Relaxed point defects in CuTiPS5 (P-1)

Each is one defect in a periodic cell, named by the atoms that it adds and removes. Nearby atoms may have rearranged, and its site needn't be the most stable one. Unless it was free, the lattice is the bulk crystal's, which may come from another functional.

Cu in place of one Ti atom (Cu13P12S60Ti11, charge -3), relaxed in r2SCAN+rVV10:
96
Lattice="-8.5299 -6.6875 -0.0383 -3.8246 13.3517 0.0709 -5.4028 3.6549 -14.2865" pbc="T T T"
Ti -16.643 7.014 -14.262
Ti -11.915 13.654 -14.207
S -13.196 4.788 -13.188
S -9.954 4.813 -13.209
S -6.25 4.783 -13.22
S -15.336 11.454 -13.207
S -8.382 11.499 -13.168
S -11.619 11.463 -13.137
S -9.692 1.279 -12.867
S -8.091 7.984 -12.869
S -15.045 7.98 -12.844
S -13.146 0.828 -12.658
S -11.579 7.548 -12.614
S -10.013 14.23 -12.549
P -13.143 -1.188 -12.166
Cu -15.052 5.812 -12.237
Cu -8.094 5.821 -12.243
Cu -13.504 12.462 -12.189
P -11.577 5.543 -12.096
P -10.001 12.221 -12.051
S -4.621 5.001 -10.241
S -11.578 5.056 -10.195
S -9.991 11.742 -10.15
S -9.647 -1.431 -10.091
S -8.092 5.294 -10.068
S -6.518 11.944 -10.03
S -11.293 1.529 -9.579
S -8.058 1.608 -9.582
S -13.43 8.288 -9.552
S -9.706 8.293 -9.55
S -6.468 8.324 -9.572
S -8.129 14.953 -9.513
P -9.694 0.338 -9.184
P -15.043 7.009 -9.183
P -8.063 7.054 -9.178
Cu -13.234 0.262 -9.107
Cu -6.185 0.351 -9.031
Cu -11.561 7.017 -8.999
S -6.156 3.513 -7.514
S -11.572 10.174 -7.488
S -13.187 3.621 -7.429
S -11.22 -3.134 -7.151
S -9.52 0.04 -7.167
Cu -11.68 1.835 -7.146
Ti -7.808 1.809 -7.141
Ti -4.64 1.83 -7.148
S -9.599 3.531 -7.122
S -8.091 6.791 -7.15
Ti -13.138 8.49 -7.109
Ti -9.966 8.487 -7.112
Ti -6.003 8.524 -7.113
S -8.132 10.22 -7.067
S -6.491 13.453 -7.108
S -6.132 0.124 -6.771
S -4.634 6.743 -6.819
S -11.572 6.808 -6.736
Cu -6.203 3.285 -5.254
Cu -11.563 9.961 -5.23
P -9.718 3.267 -5.097
P -2.705 3.313 -5.075
Cu -4.71 10.067 -5.135
P -8.079 9.948 -5.038
S -9.614 -4.638 -4.746
S -8.066 2.025 -4.704
S -4.311 2.036 -4.702
S -11.314 2.072 -4.689
S -9.708 8.683 -4.667
S -6.474 8.697 -4.657
S -11.222 -1.617 -4.237
S -9.642 5.044 -4.208
S -7.742 -1.433 -4.106
S -6.162 5.25 -4.069
S -8.084 11.706 -4.145
S -13.15 5.323 -4.003
P -7.746 -1.909 -2.203
P -6.186 4.78 -2.168
P -4.62 11.509 -2.078
Cu -4.257 -2.171 -2.042
Cu -9.678 4.519 -2.034
Cu -2.705 4.513 -2.027
S -7.748 -3.916 -1.697
S -6.182 2.774 -1.646
S -4.606 9.492 -1.592
S -2.708 2.347 -1.41
S -9.688 2.353 -1.408
S -8.073 9.014 -1.364
S -9.37 -1.174 -1.097
S -6.132 -1.157 -1.109
S -7.809 5.511 -1.056
S -4.566 5.535 -1.075
S -2.431 -1.15 -1.029
S -11.514 5.553 -1.038
Ti -5.836 -3.352 -0.023
Ti -8.094 3.32 0.001
Ti -4.282 3.35 0.01
Ti -1.113 3.319 0.004

Cu in place of one Ti atom (Cu13P12S60Ti11, charge -1, atomic moments summing to 1.6 μB), relaxed in r2SCAN+rVV10:
96
Lattice="-8.5299 -6.6875 -0.0383 -3.8246 13.3517 0.0709 -5.4028 3.6549 -14.2865" pbc="T T T"
Ti -16.648 7.001 -14.254
Ti -13.472 6.974 -14.268
Ti -11.905 13.653 -14.214
S -13.189 4.787 -13.182
S -9.948 4.81 -13.213
S -6.248 4.782 -13.223
S -15.335 11.462 -13.207
S -8.382 11.494 -13.157
S -11.618 11.465 -13.136
S -9.682 1.291 -12.886
S -15.047 7.977 -12.851
S -8.088 7.985 -12.882
S -13.147 0.831 -12.654
S -11.571 7.546 -12.61
S -10.011 14.228 -12.552
P -13.146 -1.188 -12.17
Cu -15.048 5.81 -12.231
Cu -8.093 5.823 -12.249
Cu -13.496 12.475 -12.196
P -11.566 5.536 -12.093
P -10.004 12.218 -12.043
S -4.619 4.993 -10.241
S -11.562 5.056 -10.191
S -9.669 -1.431 -10.095
S -8.083 5.291 -10.075
S -10.007 11.747 -10.138
S -6.517 11.935 -10.021
S -8.088 1.615 -9.58
S -6.469 8.323 -9.566
S -11.332 1.529 -9.526
S -13.438 8.282 -9.545
S -9.703 8.295 -9.549
S -8.14 14.947 -9.504
P -9.696 0.322 -9.192
P -15.047 7.002 -9.179
P -8.07 7.046 -9.186
Cu -13.242 0.249 -9.093
Cu -6.207 0.358 -9.023
Cu -11.559 7.017 -8.999
S -6.178 3.504 -7.519
S -11.571 10.172 -7.488
S -13.108 3.553 -7.445
S -11.238 -3.14 -7.154
S -9.606 0.066 -7.158
S -8.075 6.785 -7.152
Cu -11.489 1.81 -7.143
Ti -7.804 1.826 -7.141
Ti -4.623 1.824 -7.145
S -9.633 3.569 -7.131
Ti -13.139 8.489 -7.105
Ti -9.964 8.489 -7.114
Ti -6.038 8.511 -7.115
S -8.108 10.222 -7.071
S -6.509 13.446 -7.099
S -6.179 0.144 -6.761
S -4.592 6.772 -6.817
S -11.569 6.811 -6.735
Cu -6.211 3.287 -5.254
Cu -11.565 9.962 -5.228
Cu -4.708 10.078 -5.169
P -9.706 3.313 -5.097
P -2.711 3.315 -5.073
P -8.082 9.955 -5.037
S -11.337 2.093 -4.758
S -9.621 -4.636 -4.747
S -8.092 2.035 -4.709
S -4.32 2.034 -4.705
S -9.703 8.684 -4.673
S -6.469 8.698 -4.669
S -11.232 -1.616 -4.236
S -9.662 5.062 -4.188
S -7.74 -1.428 -4.113
S -6.189 5.25 -4.071
S -8.077 11.709 -4.145
S -13.144 5.326 -4.008
P -7.746 -1.903 -2.209
P -6.187 4.781 -2.166
P -4.617 11.502 -2.08
Cu -4.258 -2.176 -2.041
Cu -9.666 4.502 -2.016
Cu -2.704 4.51 -2.027
S -7.743 -3.914 -1.701
S -6.184 2.772 -1.649
S -4.607 9.483 -1.596
S -9.67 2.339 -1.382
S -2.706 2.343 -1.408
S -8.075 9.012 -1.351
S -9.369 -1.176 -1.099
S -6.13 -1.155 -1.112
S -4.565 5.533 -1.079
S -2.426 -1.153 -1.036
S -11.512 5.538 -1.036
S -7.805 5.509 -1.048
Ti -5.852 -3.343 -0.028
Ti -4.285 3.346 0.006
Ti -1.107 3.319 -0.004

Cu in place of one Ti atom (Cu13P12S60Ti11, charge -2, atomic moments summing to 0.8 μB), relaxed in r2SCAN+rVV10:
96
Lattice="-8.5299 -6.6875 -0.0383 -3.8246 13.3517 0.0709 -5.4028 3.6549 -14.2865" pbc="T T T"
Ti -13.476 6.986 -14.263
Ti -16.646 7.017 -14.248
Ti -11.902 13.646 -14.213
S -13.189 4.794 -13.181
S -9.949 4.811 -13.208
S -6.251 4.778 -13.227
S -15.333 11.448 -13.215
S -8.378 11.503 -13.156
S -11.611 11.46 -13.135
S -9.69 1.271 -12.893
S -8.082 7.984 -12.885
S -15.042 7.984 -12.835
S -13.145 0.819 -12.679
S -11.564 7.553 -12.605
S -10.015 14.233 -12.544
P -13.142 -1.198 -12.174
Cu -15.046 5.815 -12.225
Cu -8.09 5.825 -12.248
Cu -13.497 12.455 -12.202
P -11.567 5.543 -12.089
P -10 12.223 -12.04
S -4.621 4.998 -10.247
S -11.568 5.063 -10.187
S -9.635 -1.427 -10.097
S -8.082 5.301 -10.074
S -9.996 11.754 -10.136
S -6.517 11.941 -10.015
S -11.311 1.535 -9.776
S -8.085 1.637 -9.581
S -6.464 8.338 -9.571
S -13.444 8.287 -9.543
S -9.7 8.3 -9.549
S -8.15 14.946 -9.5
P -9.746 0.372 -9.268
Cu -13.213 0.294 -9.153
P -15.055 7.007 -9.172
P -8.057 7.058 -9.184
Cu -6.226 0.365 -9.018
Cu -11.56 7.026 -8.999
S -6.198 3.509 -7.515
S -11.573 10.171 -7.487
S -13.078 3.544 -7.399
S -11.243 -3.144 -7.157
S -9.681 0.123 -7.212
S -8.074 6.783 -7.155
Cu -11.518 1.818 -7.149
Ti -7.85 1.829 -7.14
Ti -4.656 1.827 -7.142
S -9.709 3.518 -7.073
Ti -13.139 8.488 -7.106
Ti -9.958 8.489 -7.116
Ti -5.986 8.505 -7.115
S -8.102 10.215 -7.073
S -6.515 13.451 -7.095
S -4.551 6.78 -6.867
S -6.201 0.144 -6.761
S -11.568 6.813 -6.737
Cu -6.227 3.284 -5.255
Cu -11.563 9.951 -5.231
P -2.717 3.31 -5.079
Cu -4.679 10.03 -5.114
P -9.757 3.267 -5.018
P -8.067 9.941 -5.043
S -9.625 -4.642 -4.75
S -8.087 2.022 -4.704
S -4.329 2.034 -4.705
S -9.697 8.678 -4.677
S -6.462 8.682 -4.666
S -11.315 2.09 -4.505
S -11.228 -1.622 -4.241
S -9.626 5.062 -4.186
S -7.738 -1.439 -4.118
S -6.168 5.246 -4.067
S -8.071 11.697 -4.149
S -13.149 5.316 -4.003
P -7.743 -1.914 -2.214
P -6.181 4.782 -2.165
P -4.616 11.508 -2.076
Cu -4.252 -2.182 -2.046
Cu -9.662 4.53 -2.009
Cu -2.703 4.505 -2.031
S -7.747 -3.925 -1.712
S -6.184 2.774 -1.644
S -4.6 9.491 -1.578
S -2.71 2.338 -1.411
S -9.673 2.365 -1.375
S -8.064 9.004 -1.365
S -9.365 -1.181 -1.105
S -6.128 -1.167 -1.118
S -4.558 5.533 -1.076
S -2.43 -1.156 -1.03
S -7.795 5.518 -1.04
S -11.514 5.551 -1.03
Ti -5.841 -3.361 -0.037
Ti -4.282 3.345 0.008
Ti -1.102 3.311 -0.009

Cu in place of one P atom (Cu13P11S60Ti12, charge -2), loosely relaxed in r2SCAN+rVV10:
96
Lattice="-8.5299 -6.6875 -0.0383 -3.8246 13.3517 0.0709 -5.4028 3.6549 -14.2865" pbc="T T T"
Ti -13.465 7.011 -14.253
Ti -16.662 7.04 -14.234
Ti -11.43 0.21 -14.125
Ti -6.294 6.844 -13.97
S -15.188 11.402 -13.397
S -13.207 4.802 -13.217
S -9.962 4.803 -13.233
S -11.638 11.461 -13.188
S -8.401 11.505 -13.154
S -6.316 4.746 -13.125
S -9.678 1.266 -12.869
S -15.055 8.003 -12.837
S -8.078 7.95 -12.81
S -13.101 1.152 -12.728
S -11.588 7.559 -12.614
S -10.016 14.241 -12.551
Cu -15.057 5.821 -12.253
Cu -13.481 12.406 -12.272
Cu -13.029 -1.051 -12.202
P -11.574 5.551 -12.157
Cu -8.152 5.769 -12.222
P -10.055 12.234 -12.104
S -10.216 -1.374 -10.2
S -11.561 5.061 -10.232
S -10.194 11.701 -10.182
S -12.345 -1.483 -10.094
S -7.973 5.193 -10.05
S -6.567 11.895 -10.052
S -8.084 1.518 -9.609
S -13.461 8.241 -9.556
S -11.321 1.799 -9.535
S -9.652 8.207 -9.539
S -6.42 8.22 -9.521
S -8.168 14.905 -9.504
P -9.807 0.478 -9.198
P -8.032 6.939 -9.169
P -15.068 6.952 -9.208
Cu -6.177 0.258 -9.024
Cu -13.052 0.365 -8.975
Cu -11.565 6.985 -9.014
S -6.199 3.445 -7.538
S -13.17 3.554 -7.456
S -11.587 10.129 -7.52
S -11.267 -3.198 -7.19
S -9.713 0.077 -7.194
Ti -7.775 1.776 -7.121
Ti -4.613 1.76 -7.143
Ti -11.588 1.902 -7.073
S -9.656 3.55 -7.073
S -8.052 6.743 -7.109
Ti -13.162 8.445 -7.118
Ti -9.988 8.451 -7.117
Ti -6.19 8.506 -7.075
S -8.121 10.192 -7.117
S -6.529 13.396 -7.119
S -6.222 0.086 -6.763
S -11.575 6.765 -6.749
S -4.584 6.864 -6.672
Cu -6.198 3.268 -5.26
Cu -11.597 9.931 -5.251
Cu -4.639 10.026 -5.156
P -2.715 3.3 -5.097
P -8.112 10.016 -5.055
P -9.652 3.313 -5.019
S -9.638 -4.676 -4.776
S -8.057 1.998 -4.699
S -4.321 2.003 -4.723
S -11.284 2.057 -4.662
S -9.711 8.703 -4.693
S -6.504 8.738 -4.665
S -11.246 -1.625 -4.312
S -8.076 11.788 -4.251
S -9.634 5.062 -4.152
S -7.779 -1.498 -4.128
S -6.189 5.224 -4.073
S -13.118 5.291 -4.023
P -7.769 -1.909 -2.164
Cu -4.173 -2.056 -2.146
Cu -2.765 4.552 -2.099
P -6.175 4.777 -2.138
P -4.615 11.513 -2.056
Cu -9.668 4.539 -1.967
S -7.752 -3.939 -1.628
S -6.194 2.778 -1.64
S -4.585 9.502 -1.59
S -8.073 9.138 -1.458
S -9.677 2.37 -1.356
S -2.648 2.414 -1.403
S -9.4 -1.18 -1.155
S -6.122 -1.147 -1.211
S -2.418 -1.092 -1.078
S -7.792 5.549 -1.051
S -4.549 5.557 -1.104
S -11.517 5.582 -1.024
Ti -4.159 3.336 -0.026
Ti -6.616 10.021 -0.015

Cu in place of one P atom (Cu13P11S60Ti12, charge -1, atomic moments summing to 0.8 μB), loosely relaxed in r2SCAN+rVV10:
96
Lattice="-8.5299 -6.6875 -0.0383 -3.8246 13.3517 0.0709 -5.4028 3.6549 -14.2865" pbc="T T T"
Ti -13.461 7.003 -14.252
Ti -11.406 0.32 -14.168
Ti -16.659 7.024 -14.237
Ti -6.306 6.883 -14.018
S -15.236 11.452 -13.407
S -13.197 4.802 -13.209
S -9.944 4.804 -13.236
S -6.282 4.75 -13.199
S -11.641 11.458 -13.18
S -8.402 11.498 -13.14
S -9.665 1.298 -12.872
S -15.06 7.999 -12.84
S -8.067 7.952 -12.817
S -13.11 1.167 -12.732
S -11.577 7.559 -12.617
S -10.025 14.235 -12.552
Cu -13.496 12.433 -12.302
Cu -13.058 -1.034 -12.203
P -11.562 5.552 -12.151
Cu -15.054 5.82 -12.247
Cu -8.109 5.764 -12.237
P -10.055 12.227 -12.088
S -10.187 -1.362 -10.213
S -11.549 5.063 -10.23
S -10.215 11.712 -10.168
S -12.285 -1.479 -10.108
S -7.956 5.188 -10.062
S -6.57 11.897 -10.044
S -8.07 1.542 -9.612
S -13.46 8.243 -9.559
S -11.316 1.807 -9.542
S -9.644 8.206 -9.546
S -6.411 8.214 -9.524
S -8.165 14.912 -9.502
P -9.789 0.509 -9.197
P -8.026 6.936 -9.176
P -15.068 6.957 -9.202
Cu -6.173 0.274 -9.018
Cu -13.039 0.359 -8.983
Cu -11.561 6.991 -9.018
S -13.177 3.541 -7.459
S -6.192 3.46 -7.532
S -11.577 10.13 -7.517
S -11.262 -3.188 -7.188
S -9.701 0.084 -7.202
Ti -7.766 1.796 -7.114
Ti -4.607 1.769 -7.137
Ti -11.586 1.9 -7.071
S -9.661 3.554 -7.072
S -8.051 6.73 -7.118
Ti -13.159 8.449 -7.121
Ti -9.99 8.444 -7.124
Ti -6.191 8.487 -7.073
S -8.116 10.187 -7.091
S -6.53 13.404 -7.112
S -6.22 0.098 -6.759
S -11.579 6.764 -6.755
S -4.576 6.851 -6.68
Cu -6.193 3.276 -5.255
Cu -11.589 9.927 -5.247
Cu -4.64 10.002 -5.161
P -2.711 3.303 -5.094
P -9.654 3.315 -5.018
P -8.12 9.967 -5.036
S -9.634 -4.672 -4.775
S -11.279 2.049 -4.661
S -8.053 2.007 -4.695
S -4.317 2.008 -4.718
S -9.72 8.664 -4.692
S -6.5 8.704 -4.656
S -11.242 -1.621 -4.306
S -9.643 5.064 -4.151
S -8.109 11.727 -4.192
S -7.775 -1.482 -4.142
S -6.186 5.229 -4.065
S -13.148 5.27 -4.03
P -7.792 -1.887 -2.19
Cu -4.269 -2.127 -2.076
Cu -2.776 4.552 -2.094
P -6.176 4.774 -2.136
P -4.632 11.487 -2.07
Cu -9.674 4.526 -1.971
S -7.74 -3.904 -1.645
S -6.19 2.775 -1.638
S -4.604 9.479 -1.587
S -9.677 2.358 -1.354
S -2.646 2.415 -1.409
S -8.093 9.073 -1.4
S -9.408 -1.161 -1.164
S -6.146 -1.107 -1.196
S -2.444 -1.128 -1.078
S -4.556 5.556 -1.093
S -7.797 5.536 -1.048
S -11.537 5.559 -1.035
Ti -4.165 3.337 -0.028
Ti -6.582 10.012 0.013

Cu in place of one P atom (Cu13P11S60Ti12, charge -3, atomic moments summing to 0.7 μB), loosely relaxed in r2SCAN+rVV10:
96
Lattice="-8.5299 -6.6875 -0.0383 -3.8246 13.3517 0.0709 -5.4028 3.6549 -14.2865" pbc="T T T"
Ti -16.656 7.028 -14.262
Ti -11.451 0.184 -14.043
Ti -6.31 6.85 -13.984
S -15.222 11.399 -13.254
S -6.355 4.736 -13.22
S -13.206 4.8 -13.221
S -9.965 4.807 -13.244
S -11.619 11.464 -13.176
S -8.379 11.501 -13.185
S -15.056 7.998 -12.862
S -9.678 1.264 -12.848
S -8.092 7.954 -12.812
S -13.141 1.119 -12.684
S -11.595 7.558 -12.622
S -10 14.241 -12.575
Cu -15.054 5.822 -12.263
P -11.574 5.55 -12.158
Cu -8.152 5.764 -12.238
Cu -13.455 12.42 -12.216
Cu -13.131 -1.119 -12.101
P -10.018 12.237 -12.108
S -11.551 5.058 -10.236
S -10.048 11.738 -10.188
S -9.779 -1.435 -10.105
S -7.996 5.23 -10.063
S -6.532 11.927 -10.057
S -4.526 5.069 -9.954
S -8.073 1.584 -9.59
S -13.442 8.268 -9.561
S -11.29 1.62 -9.544
S -9.671 8.237 -9.544
S -6.446 8.286 -9.516
S -8.134 14.952 -9.514
P -9.698 0.316 -9.221
P -15.057 6.986 -9.211
P -8.04 6.98 -9.184
Cu -6.182 0.328 -9.056
Cu -13.117 0.322 -8.978
Cu -11.565 6.995 -9.021
S -13.138 3.541 -7.495
S -6.169 3.477 -7.532
S -11.566 10.148 -7.506
S -11.244 -3.168 -7.191
S -9.667 0.085 -7.172
Ti -7.764 1.814 -7.161
Ti -4.612 1.794 -7.154
Ti -11.566 1.845 -7.131
S -9.663 3.555 -7.104
S -8.057 6.759 -7.13
Ti -13.156 8.474 -7.125
Ti -9.984 8.462 -7.118
Ti -6.177 8.529 -7.094
S -8.117 10.21 -7.106
S -6.512 13.421 -7.126
S -6.2 0.116 -6.792
S -11.573 6.784 -6.754
S -4.609 6.857 -6.67
Cu -6.182 3.304 -5.26
Cu -11.58 9.936 -5.238
Cu -4.612 10.02 -5.193
P -9.654 3.312 -5.054
P -2.707 3.318 -5.101
P -8.104 10.016 -5.049
S -9.632 -4.662 -4.778
S -11.27 2.045 -4.694
S -8.046 2.028 -4.722
S -4.314 2.03 -4.726
S -9.699 8.696 -4.691
S -6.488 8.754 -4.672
S -11.232 -1.608 -4.306
S -9.644 5.063 -4.179
S -8.095 11.781 -4.225
S -7.763 -1.501 -4.093
S -6.184 5.259 -4.065
S -13.132 5.28 -4.037
Cu -4.201 -2.104 -2.129
P -7.759 -1.923 -2.136
Cu -2.78 4.577 -2.096
P -6.18 4.795 -2.139
P -4.629 11.496 -2.075
Cu -9.667 4.53 -1.998
S -6.194 2.792 -1.653
S -7.751 -3.953 -1.591
S -4.597 9.487 -1.602
S -9.667 2.362 -1.385
S -2.672 2.431 -1.426
S -8.113 9.097 -1.407
S -6.122 -1.173 -1.158
S -9.398 -1.19 -1.136
S -2.437 -1.122 -1.092
S -7.806 5.548 -1.053
S -4.56 5.572 -1.094
S -11.523 5.566 -1.049
Ti -8.063 3.348 0.015
Ti -4.166 3.344 -0.032
Ti -6.628 9.998 0.002

Ti in place of one S atom (Cu12P12S59Ti13, charge +2, atomic moments summing to 1.6 μB), loosely relaxed in r2SCAN+rVV10:
96
Lattice="-8.5299 -6.6875 -0.0383 -3.8246 13.3517 0.0709 -5.4028 3.6549 -14.2865" pbc="T T T"
Ti -11.257 0.338 -14.292
Ti -9.701 6.992 -14.241
Ti -6.502 6.967 -14.249
S -6.198 4.748 -13.184
S -13.228 4.779 -13.188
S -9.995 4.771 -13.203
S -8.402 11.51 -13.199
S -15.312 11.489 -13.133
S -11.645 11.506 -13.142
S -9.661 1.352 -12.915
S -15.071 7.995 -12.922
S -8.097 7.926 -12.813
S -13.154 0.857 -12.607
S -11.598 7.533 -12.591
S -10.008 14.275 -12.602
Cu -8.099 5.711 -12.302
Cu -15.081 5.834 -12.279
Cu -9.662 -0.796 -12.248
P -13.127 -1.155 -12.131
P -11.612 5.524 -12.107
P -10.012 12.27 -12.098
S -11.633 5.048 -10.179
S -4.595 5.054 -10.17
S -10.03 11.821 -10.174
S -9.593 -1.263 -10.051
S -8.11 5.276 -10.089
S -6.573 11.977 -10.065
S -9.783 8.297 -9.55
S -13.473 8.328 -9.546
S -6.531 8.294 -9.541
S -8.14 15.035 -9.495
S -11.329 1.676 -9.425
S -8.091 1.831 -9.303
P -15.071 7.03 -9.22
P -8.165 7.097 -9.192
P -9.707 0.441 -9.119
Cu -6.122 0.394 -9.058
Cu -13.219 0.305 -9.045
Cu -11.65 7.011 -9.013
Ti -8.43 4.122 -7.958
S -13.148 3.434 -7.478
S -6.247 3.511 -7.353
S -11.61 10.168 -7.446
S -8.22 6.592 -7.179
S -11.26 -3.133 -7.115
S -9.683 0.121 -7.066
Ti -4.561 1.784 -7.132
Ti -13.225 8.492 -7.094
Ti -10.11 8.47 -7.071
Ti -6.23 8.535 -7.09
S -8.144 10.109 -7.069
S -6.53 13.425 -7.129
Ti -11.69 1.626 -6.996
Ti -7.637 1.549 -6.862
S -6.052 -0.045 -6.825
S -11.649 6.77 -6.754
S -4.73 6.713 -6.745
P -9.51 3.324 -5.401
Cu -11.603 9.944 -5.177
Cu -4.638 9.931 -5.181
Cu -6.173 3.238 -5.095
P -2.706 3.297 -5.021
P -8.139 9.912 -4.998
S -11.19 2.104 -4.765
S -9.641 -4.684 -4.728
S -4.307 1.982 -4.694
S -9.76 8.634 -4.658
S -6.514 8.64 -4.671
S -8.059 1.984 -4.591
S -9.567 5.026 -4.373
S -11.232 -1.646 -4.18
S -8.116 11.681 -4.175
S -7.774 -1.45 -4.083
S -13.154 5.229 -4.126
S -6.13 5.233 -4.029
P -7.76 -1.911 -2.166
Cu -9.637 4.51 -2.16
P -4.614 11.464 -2.166
Cu -4.279 -2.167 -2.056
P -6.169 4.776 -2.11
Cu -2.699 4.498 -1.964
S -7.75 -3.919 -1.663
S -6.168 2.764 -1.634
S -4.621 9.458 -1.649
S -2.705 2.329 -1.351
S -9.661 2.355 -1.446
S -8.104 9.024 -1.339
S -11.498 5.533 -1.175
S -6.139 -1.139 -1.109
S -2.406 -1.141 -1.134
S -7.818 5.513 -1.077
S -9.378 -1.18 -1.05
S -4.557 5.529 -1.018
Ti -8.085 3.315 -0.015
Ti -11.253 3.356 -0.048
Ti -6.498 10.032 0.035

Ti in place of one S atom (Cu12P12S59Ti13, charge +4, atomic moments summing to 1.5 μB), loosely relaxed in r2SCAN+rVV10:
96
Lattice="-8.5299 -6.6875 -0.0383 -3.8246 13.3517 0.0709 -5.4028 3.6549 -14.2865" pbc="T T T"
Ti -13.504 6.998 -14.25
Ti -16.672 7.065 -14.243
S -15.266 11.624 -13.251
S -13.282 4.739 -13.155
S -9.931 4.726 -13.244
S -6.132 4.83 -13.232
S -11.691 11.619 -13.203
S -8.467 11.548 -13.103
S -9.672 1.506 -12.777
S -15.051 8.001 -12.824
S -8.108 7.963 -12.836
S -13.156 0.945 -12.593
S -11.577 7.474 -12.558
S -10.022 14.348 -12.541
Cu -9.673 -0.698 -12.268
Cu -8.032 5.773 -12.288
P -13.045 -1.081 -12.184
P -11.621 5.463 -12.228
Cu -15.127 5.839 -12.187
P -10.104 12.33 -12.085
Ti -9.358 3.573 -11.071
S -12.808 -1.64 -10.285
S -11.337 4.748 -10.285
S -9.556 -1.307 -10.14
S -7.815 5.152 -10.143
S -10.314 11.849 -10.139
S -6.653 11.818 -10.014
S -8.269 1.772 -9.588
S -13.414 8.04 -9.521
S -9.815 8.041 -9.549
S -6.548 8.165 -9.534
S -8.101 14.948 -9.512
P -9.95 0.463 -9.199
P -15.103 6.882 -9.157
Cu -6.201 0.443 -9.119
P -8.159 6.961 -9.103
Cu -5.015 6.649 -8.934
Cu -11.608 6.714 -8.929
S -13.057 3.283 -7.564
S -6.206 3.525 -7.507
S -11.6 10.007 -7.494
S -11.224 -3.202 -7.157
S -9.632 0.077 -7.155
Ti -4.632 1.82 -7.152
Ti -7.809 1.879 -7.08
S -9.768 3.503 -7.058
S -8.119 6.603 -7.106
Ti -13.207 8.342 -7.057
Ti -6.171 8.399 -7.068
S -8.114 10.08 -7.092
S -6.608 13.358 -7.069
Ti -10.043 8.359 -7.021
S -6.281 0.156 -6.871
Ti -11.511 1.65 -6.843
S -4.581 6.671 -6.761
S -11.607 6.673 -6.661
Cu -6.191 3.304 -5.237
Cu -11.6 9.882 -5.214
Cu -4.643 9.939 -5.217
P -2.723 3.253 -5.067
P -9.679 3.312 -4.993
P -8.114 9.917 -5.034
S -9.655 -4.718 -4.714
S -8.063 2.04 -4.677
S -4.356 1.989 -4.719
S -6.482 8.655 -4.663
S -11.315 2.017 -4.554
S -9.722 8.632 -4.627
S -11.245 -1.667 -4.25
S -7.782 -1.456 -4.173
S -9.663 5.072 -4.156
S -8.106 11.699 -4.216
S -13.148 5.228 -4.104
S -6.196 5.255 -4.047
P -7.765 -1.836 -2.249
Cu -4.273 -2.036 -2.069
P -6.197 4.788 -2.141
P -4.603 11.523 -2.14
Cu -9.649 4.512 -1.987
Cu -2.705 4.539 -2.03
S -7.701 -3.827 -1.662
S -6.184 2.776 -1.622
S -4.65 9.53 -1.563
S -2.676 2.388 -1.385
S -9.696 2.352 -1.341
S -8.099 9.185 -1.307
S -6.158 -1.004 -1.182
S -9.393 -1.113 -1.125
S -2.397 -1.019 -1.139
S -11.502 5.575 -1.091
S -4.556 5.562 -1.066
S -7.801 5.524 -1.014
Ti -5.879 -3.138 -0.032
Ti -4.264 3.427 -0.046
Ti -1.072 3.404 -0.004
Ti -6.481 10.187 0.041

Ti in place of one S atom (Cu12P12S59Ti13, charge +6), loosely relaxed in r2SCAN+rVV10:
96
Lattice="-8.5299 -6.6875 -0.0383 -3.8246 13.3517 0.0709 -5.4028 3.6549 -14.2865" pbc="T T T"
Ti -6.547 6.82 -14.228
Ti -11.318 0.126 -14.132
Ti -11.966 13.451 -14.024
S -13.241 4.719 -13.164
S -10.012 4.728 -13.191
S -6.277 4.606 -13.111
S -15.416 11.244 -13.088
S -8.385 11.38 -13.11
S -15.116 7.923 -12.993
S -8.129 7.888 -12.901
S -11.649 11.289 -12.931
S -9.714 1.093 -12.725
S -11.629 7.509 -12.667
S -10.014 14.123 -12.545
Cu -8.153 5.71 -12.302
Cu -15.078 5.794 -12.282
S -13.171 0.563 -12.234
P -11.625 5.518 -12.12
Cu -13.581 12.237 -12.093
P -9.982 12.133 -11.982
P -13.191 -1.527 -11.9
S -11.6 5.123 -10.171
S -7.89 5.366 -10.121
S -10.371 -1.332 -9.99
S -9.959 11.766 -10.033
S -6.572 12.199 -10.037
Cu -13.175 0.97 -9.907
S -8.023 1.515 -9.724
S -11.083 2.009 -9.696
S -6.698 8.654 -9.708
S -9.783 8.338 -9.594
S -13.331 8.502 -9.584
S -8.116 15.288 -9.536
P -8.122 7.136 -9.31
P -14.962 7.277 -9.274
P -9.759 0.498 -9.222
Cu -6.112 0.441 -9.08
Cu -11.589 7.076 -9.013
Ti -4.091 4.676 -8.831
S -6.079 3.714 -7.665
S -4.507 6.715 -7.728
S -13.157 3.602 -7.612
Ti -6.228 8.603 -7.365
S -11.454 10.305 -7.43
Ti -7.747 1.939 -7.278
Ti -11.486 2.045 -7.287
S -8.022 6.862 -7.262
S -11.135 -2.945 -7.183
S -9.611 0.258 -7.192
S -9.647 3.691 -7.246
Ti -9.954 8.554 -7.154
S -6.489 13.675 -7.179
Ti -4.556 1.891 -7.12
Ti -13.059 8.632 -7.13
S -8.023 10.318 -7.03
S -6.146 0.272 -6.817
S -11.558 6.911 -6.736
Cu -6.174 3.471 -5.372
Cu -4.653 9.922 -5.325
P -9.673 3.425 -5.176
Cu -11.55 10.071 -5.169
P -7.917 9.718 -5.069
P -2.702 3.539 -4.988
S -11.281 2.091 -4.861
S -8.023 2.176 -4.872
S -9.638 -4.475 -4.792
S -6.336 8.445 -4.848
S -4.321 2.239 -4.745
S -9.619 8.718 -4.618
S -11.17 -1.415 -4.168
S -9.799 5.126 -4.237
S -6.225 5.308 -4.079
S -7.42 -1.429 -3.957
S -5.398 11.722 -4.002
S -7.497 11.557 -3.916
P -6.207 4.733 -2.175
P -7.676 -1.978 -2.055
Cu -9.669 4.378 -2.11
Cu -2.692 4.47 -2.009
P -4.813 11.256 -1.864
Cu -4.284 -2.278 -1.837
S -6.2 2.707 -1.731
S -7.73 -4.006 -1.551
S -4.743 9.254 -1.572
S -9.713 2.219 -1.451
S -2.699 2.279 -1.407
S -11.618 5.42 -1.265
S -8.146 8.879 -1.193
S -7.853 5.43 -1.099
S -4.59 5.466 -1.082
S -9.353 -1.293 -1.021
S -6.111 -1.279 -0.891
S -2.495 -1.276 -0.836
Ti -8.088 3.221 -0.058
Ti -11.275 3.188 -0.03
Ti -4.34 3.26 -0.012
